Relaxed surfaces of MgGeNiO4 (Imma)

Miller indices refer to the conventional cell with roughly a = 5.8 Å, b = 5.8 Å, c = 8.2 Å. A slab's termination, or an adsorbate's site, needn't be the most stable one. Unless it was free, the lattice is the bulk crystal's, which may come from another functional.

A (001) slab with CO added as an adsorbate (1 C, 8 Ge, 8 Mg, 8 Ni and 33 O atoms), relaxed in r2SCAN with the first 20 atoms held:
58
Lattice="5.7982 5.8486 0 -5.7982 5.8486 0 0 0 22.5467" pbc="T T F"
O 1.544 1.633 5.808
O 1.563 4.214 5.801
O 1.544 7.482 5.808
O 1.559 10.063 5.804
Ni -3.686 5.851 6.006
Ni 2.115 5.851 6.006
Ge 1.518 2.927 6.931
Ge 1.518 8.774 6.932
O -2.775 2.926 7.947
O 0.001 2.929 7.915
O -2.888 5.851 7.896
O 2.911 5.852 7.895
O -2.775 8.774 7.947
O 0.001 8.776 7.915
Mg -1.385 1.431 8.029
Mg -1.389 4.423 8.03
O -0.009 5.85 7.997
O 5.789 5.85 7.997
Mg -1.386 7.279 8.028
Mg -1.388 10.271 8.028
Ge -4.348 5.852 8.942
Ge 1.45 5.85 8.951
Ni -2.848 2.921 10.026
Ni 0.047 2.923 10.017
O -4.3 4.39 9.967
O 1.483 4.384 9.976
O -4.303 7.313 9.97
O 1.485 7.315 9.977
Ni -2.849 8.78 10.026
Ni 0.05 8.778 10.012
O -1.401 1.46 10.071
O -1.407 4.392 10.066
O -1.408 7.312 10.065
O -1.402 10.239 10.069
Ge 4.343 5.849 11.109
Ge -1.445 5.852 11.095
Mg -4.272 4.424 11.986
Mg 1.501 4.418 12.019
O 2.858 5.842 11.994
Mg -4.281 7.279 11.991
Mg 1.515 7.283 12.023
O -2.904 2.945 12.117
O 0.123 2.912 12.115
O -5.756 5.846 12.12
O -2.899 5.856 12.062
O -2.904 8.763 12.128
O 0.127 8.789 12.099
O 0 5.853 12.164
Ge -1.395 2.882 13.118
Ge -1.383 8.816 13.101
Ni -0.861 5.857 14.035
Ni 5.37 5.849 14.102
O 4.276 7.319 14.069
O -1.448 10.231 14.077
O -1.319 4.178 14.251
O -1.284 7.547 14.257
C -4.689 6.209 15.006
O -3.83 6.352 15.734

A (001) slab with CO added as an adsorbate (1 C, 8 Ge, 8 Mg, 8 Ni and 33 O atoms), relaxed in r2SCAN with the first 20 atoms held:
58
Lattice="5.7982 5.8486 0 -5.7982 5.8486 0 0 0 22.5467" pbc="T T F"
O 1.544 1.633 5.808
O 1.563 4.214 5.801
O 1.544 7.482 5.808
O 1.559 10.063 5.804
Ni -3.686 5.851 6.006
Ni 2.115 5.851 6.006
Ge 1.518 2.927 6.931
Ge 1.518 8.774 6.932
O -2.775 2.926 7.947
O 0.001 2.929 7.915
O -2.888 5.851 7.896
O 2.911 5.852 7.895
O -2.775 8.774 7.947
O 0.001 8.776 7.915
Mg -1.385 1.431 8.029
Mg -1.389 4.423 8.03
O -0.009 5.85 7.997
O 5.789 5.85 7.997
Mg -1.386 7.279 8.028
Mg -1.388 10.271 8.028
Ge 1.45 5.847 8.947
Ge -4.348 5.862 8.954
Ni -2.851 2.927 10.02
Ni 0.054 2.916 10.025
O -4.307 4.388 9.966
O 1.49 4.388 9.98
O -4.306 7.305 10.012
O 1.491 7.309 9.976
Ni -2.854 8.765 10.035
Ni 0.05 8.773 10.008
O -1.41 1.463 10.061
O -1.401 4.386 10.062
O -1.405 7.311 10.063
O -1.411 10.233 10.058
Ge -1.445 5.848 11.089
Ge 4.346 5.847 11.084
Mg -4.288 4.433 11.984
Mg 1.51 4.423 12.01
O -2.896 5.843 12.045
O 2.891 5.849 12.041
Mg 1.519 7.282 12.013
O -2.909 2.945 12.112
O 0.111 2.926 12.112
O 2.911 2.941 12.133
O -5.79 5.843 12.132
O 0.014 5.852 12.147
Mg -4.276 7.282 12.123
O 0.13 8.779 12.09
Ge -1.406 2.93 13.11
Ge -1.367 8.794 13.109
Ni -0.788 5.85 14.026
Ni 5.054 5.878 14.012
O -1.48 1.609 14.204
O -1.336 7.492 14.23
O -1.307 10.089 14.235
O -1.33 4.209 14.253
C -4.244 7.148 14.585
O -4.1 7.168 15.702

A (001) slab with CO added as an adsorbate (1 C, 8 Ge, 8 Mg, 8 Ni and 33 O atoms), relaxed in r2SCAN with the first 20 atoms held:
58
Lattice="5.7982 5.8486 0 -5.7982 5.8486 0 0 0 22.5467" pbc="T T F"
O 1.544 1.633 5.808
O 1.563 4.214 5.801
O 1.544 7.482 5.808
O 1.559 10.063 5.804
Ni -3.686 5.851 6.006
Ni 2.115 5.851 6.006
Ge 1.518 2.927 6.931
Ge 1.518 8.774 6.932
O -2.775 2.926 7.947
O 0.001 2.929 7.915
O -2.888 5.851 7.896
O 2.911 5.852 7.895
O -2.775 8.774 7.947
O 0.001 8.776 7.915
Mg -1.385 1.431 8.029
Mg -1.389 4.423 8.03
O -0.009 5.85 7.997
O 5.789 5.85 7.997
Mg -1.386 7.279 8.028
Mg -1.388 10.271 8.028
Ge -4.348 5.852 8.942
Ge 1.45 5.85 8.951
Ni -2.848 2.922 10.026
Ni 0.046 2.923 10.017
O -4.301 4.391 9.966
O 1.482 4.382 9.975
O -4.302 7.314 9.969
O 1.484 7.315 9.978
Ni -2.848 8.782 10.026
Ni 0.05 8.778 10.013
O -1.401 1.459 10.071
O -1.407 4.392 10.066
O -1.409 7.312 10.065
O -1.401 10.239 10.069
Ge 4.343 5.849 11.111
Ge -1.445 5.852 11.096
Mg -4.272 4.423 11.985
Mg 1.497 4.417 12.018
O 2.856 5.838 11.991
Mg -4.28 7.279 11.989
Mg 1.517 7.282 12.026
O -2.905 2.947 12.113
O 0.121 2.909 12.116
O -5.756 5.846 12.123
O -2.898 5.856 12.063
O -2.903 8.766 12.13
O 0.126 8.788 12.1
O -0.001 5.853 12.165
Ge -1.399 2.878 13.118
Ge -1.382 8.817 13.102
Ni -0.864 5.855 14.034
Ni 5.374 5.852 14.106
O 4.253 7.308 14.058
O -1.437 10.23 14.084
O -1.317 4.173 14.251
O -1.29 7.545 14.255
C -4.713 6.314 15.021
O -3.878 6.524 15.76

A (001) slab with H2O added as an adsorbate (8 Ge, 2 H, 8 Mg, 8 Ni and 33 O atoms), relaxed in r2SCAN with the first 20 atoms held:
59
Lattice="5.7982 5.8486 0 -5.7982 5.8486 0 0 0 22.5467" pbc="T T F"
O 1.544 1.633 5.808
O 1.563 4.214 5.801
O 1.544 7.482 5.808
O 1.559 10.063 5.804
Ni -3.686 5.851 6.006
Ni 2.115 5.851 6.006
Ge 1.518 2.927 6.931
Ge 1.518 8.774 6.932
O -2.775 2.926 7.947
O 0.001 2.929 7.915
O -2.888 5.851 7.896
O 2.911 5.852 7.895
O -2.775 8.774 7.947
O 0.001 8.776 7.915
Mg -1.385 1.431 8.029
Mg -1.389 4.423 8.03
O -0.009 5.85 7.997
O 5.789 5.85 7.997
Mg -1.386 7.279 8.028
Mg -1.388 10.271 8.028
Ge -4.348 5.851 8.944
Ge 1.45 5.851 8.949
Ni -2.848 2.923 10.027
Ni 0.048 2.925 10.016
O -4.305 4.39 9.971
O 1.489 4.389 9.978
O -4.305 7.312 9.971
O 1.488 7.313 9.978
Ni -2.848 8.779 10.027
Ni 0.048 8.778 10.016
O -1.404 1.46 10.07
O -1.407 4.39 10.064
O -1.407 7.312 10.063
O -1.404 10.242 10.07
Ge -1.447 5.851 11.093
Ge 4.351 5.851 11.113
Mg -4.281 4.424 11.995
Mg 1.512 4.42 12.015
O -2.904 5.851 12.049
O 2.879 5.851 12.033
Mg -4.282 7.278 11.995
Mg 1.511 7.282 12.015
O -2.904 2.935 12.12
O 0.122 2.919 12.105
O -2.904 8.766 12.12
O 0.121 8.783 12.105
O -5.774 5.851 12.153
O 0.007 5.851 12.152
Ge -1.391 2.901 13.112
Ge -1.391 8.8 13.112
Ni -0.825 5.85 14.026
Ni 5.23 5.85 14.114
O -1.425 1.583 14.2
O -1.337 4.197 14.243
O -1.334 7.505 14.244
O -1.427 10.118 14.2
O 5.244 5.853 16.205
H 4.677 5.077 16.323
H 4.677 6.629 16.317

A (001) slab with H2O added as an adsorbate (8 Ge, 2 H, 8 Mg, 8 Ni and 33 O atoms), relaxed in r2SCAN with the first 20 atoms held:
59
Lattice="5.7982 5.8486 0 -5.7982 5.8486 0 0 0 22.5467" pbc="T T F"
O 1.544 1.633 5.808
O 1.563 4.214 5.801
O 1.544 7.482 5.808
O 1.559 10.063 5.804
Ni -3.686 5.851 6.006
Ni 2.115 5.851 6.006
Ge 1.518 2.927 6.931
Ge 1.518 8.774 6.932
O -2.775 2.926 7.947
O 0.001 2.929 7.915
O -2.888 5.851 7.896
O 2.911 5.852 7.895
O -2.775 8.774 7.947
O 0.001 8.776 7.915
Mg -1.385 1.431 8.029
Mg -1.389 4.423 8.03
O -0.009 5.85 7.997
O 5.789 5.85 7.997
Mg -1.386 7.279 8.028
Mg -1.388 10.271 8.028
Ge 1.45 5.849 8.944
Ge -4.349 5.844 8.959
Ni -2.858 2.937 10.024
Ni 0.05 2.927 10.015
O -4.308 4.404 10.016
O 1.493 4.386 9.978
O -4.308 7.318 9.98
O 1.488 7.309 9.97
Ni -2.847 8.771 10.028
Ni 0.054 8.791 10.018
O -1.408 1.469 10.058
O -1.398 4.388 10.06
O -1.4 7.316 10.057
O -1.415 10.24 10.063
Ge -1.446 5.854 11.078
Ge 4.345 5.857 11.085
Mg 1.528 4.417 12.004
O 2.887 5.849 12.042
O -2.886 5.863 12.039
Mg -4.286 7.265 12.01
Mg 1.506 7.275 11.989
O -0.01 0.027 12.143
O 0.121 2.938 12.135
O 0.015 5.834 12.145
O 2.906 8.746 12.087
O 0.109 8.763 12.084
Mg -4.287 4.42 12.158
O -2.898 8.762 12.153
Ge -1.408 2.909 13.094
Ge -1.373 8.779 13.12
Ni -0.769 5.834 14.007
Ni 5.029 5.878 14.029
O -1.525 4.247 14.199
O -4.152 4.566 14.239
O -1.347 10.074 14.246
O -1.397 1.652 14.259
O -1.233 7.492 14.262
H -3.182 4.471 14.453
H 1.13 9.87 14.845

A (001) slab with H2O added as an adsorbate (8 Ge, 2 H, 8 Mg, 8 Ni and 33 O atoms), relaxed in r2SCAN with the first 20 atoms held:
59
Lattice="5.7982 5.8486 0 -5.7982 5.8486 0 0 0 22.5467" pbc="T T F"
O 1.544 1.633 5.808
O 1.563 4.214 5.801
O 1.544 7.482 5.808
O 1.559 10.063 5.804
Ni -3.686 5.851 6.006
Ni 2.115 5.851 6.006
Ge 1.518 2.927 6.931
Ge 1.518 8.774 6.932
O -2.775 2.926 7.947
O 0.001 2.929 7.915
O -2.888 5.851 7.896
O 2.911 5.852 7.895
O -2.775 8.774 7.947
O 0.001 8.776 7.915
Mg -1.385 1.431 8.029
Mg -1.389 4.423 8.03
O -0.009 5.85 7.997
O 5.789 5.85 7.997
Mg -1.386 7.279 8.028
Mg -1.388 10.271 8.028
Ge 1.45 5.851 8.944
Ge -4.349 5.84 8.959
Ni -2.861 2.93 10.027
Ni 0.05 2.929 10.014
O -4.298 4.399 10.018
O 1.484 4.389 9.981
O -4.302 7.325 9.964
O 1.477 7.316 9.965
Ni -2.845 8.775 10.022
Ni 0.049 8.8 10.02
O -1.408 1.481 10.058
O -1.399 4.381 10.061
O -1.395 7.309 10.054
O -1.417 10.244 10.061
Ge -1.444 5.848 11.07
Ge 4.345 5.861 11.089
Mg 1.551 4.42 12.011
O 2.867 5.877 11.999
Mg -4.265 7.268 11.98
Mg 1.477 7.274 11.982
O 0.033 0.052 12.067
O -2.869 5.855 12.051
O 2.902 8.716 12.126
O -2.907 8.752 12.124
O 0.092 8.762 12.087
O 0.111 2.965 12.171
Mg -4.287 4.414 12.18
O 0.001 5.823 12.177
Ge -1.409 2.765 13.104
Ge -1.395 8.869 13.123
Ni -0.841 5.892 13.975
O 4.28 4.411 14.092
Ni 5.518 5.809 14.064
O -1.68 4.23 14.172
O -4.386 4.691 14.2
O -1.234 1.543 14.268
H -2.662 4.42 14.268
O -1.265 7.554 14.267
H 1.116 9.825 14.774

A (001) slab (8 Ge, 8 Mg, 8 Ni and 32 O atoms), relaxed in r2SCAN with the first 20 atoms held:
56
Lattice="5.7982 5.8486 0 -5.7982 5.8486 0 0 0 22.5467" pbc="T T F"
O 1.544 1.633 5.808
O 1.563 4.214 5.801
O 1.544 7.482 5.808
O 1.559 10.063 5.804
Ni -3.686 5.851 6.006
Ni 2.115 5.851 6.006
Ge 1.518 2.927 6.931
Ge 1.518 8.774 6.932
O -2.775 2.926 7.947
O 0.001 2.929 7.915
O -2.888 5.851 7.896
O 2.911 5.852 7.895
O -2.775 8.774 7.947
O 0.001 8.776 7.915
Mg -1.385 1.431 8.029
Mg -1.389 4.423 8.03
O -0.009 5.85 7.997
O 5.789 5.85 7.997
Mg -1.386 7.279 8.028
Mg -1.388 10.271 8.028
Ge -4.348 5.851 8.948
Ge 1.45 5.851 8.947
Ni -2.85 2.927 10.029
Ni 0.049 2.928 10.014
O -4.307 4.39 9.978
O 1.492 4.391 9.978
O -4.307 7.312 9.977
O 1.491 7.311 9.979
Ni -2.849 8.774 10.028
Ni 0.05 8.776 10.015
O -1.407 1.463 10.065
O -1.408 4.391 10.065
O -1.406 7.311 10.064
O -1.407 10.239 10.065
Ge -1.448 5.851 11.096
Ge 4.35 5.851 11.095
Mg -4.284 4.423 12.015
Mg 1.515 4.423 12.014
O -2.907 5.851 12.045
O 2.891 5.852 12.045
Mg -4.287 7.278 12.014
Mg 1.513 7.281 12.013
O -2.9 2.928 12.128
O 0.123 2.927 12.096
O 2.898 2.925 12.125
O -5.785 5.851 12.147
O 0.012 5.85 12.15
O 0.123 8.776 12.097
Ge -1.382 2.93 13.112
Ge -1.384 8.776 13.11
Ni -0.786 5.853 14.04
Ni 5.011 5.851 14.036
O -1.349 1.637 14.235
O -1.355 4.221 14.236
O -1.353 7.486 14.236
O -1.365 10.071 14.231
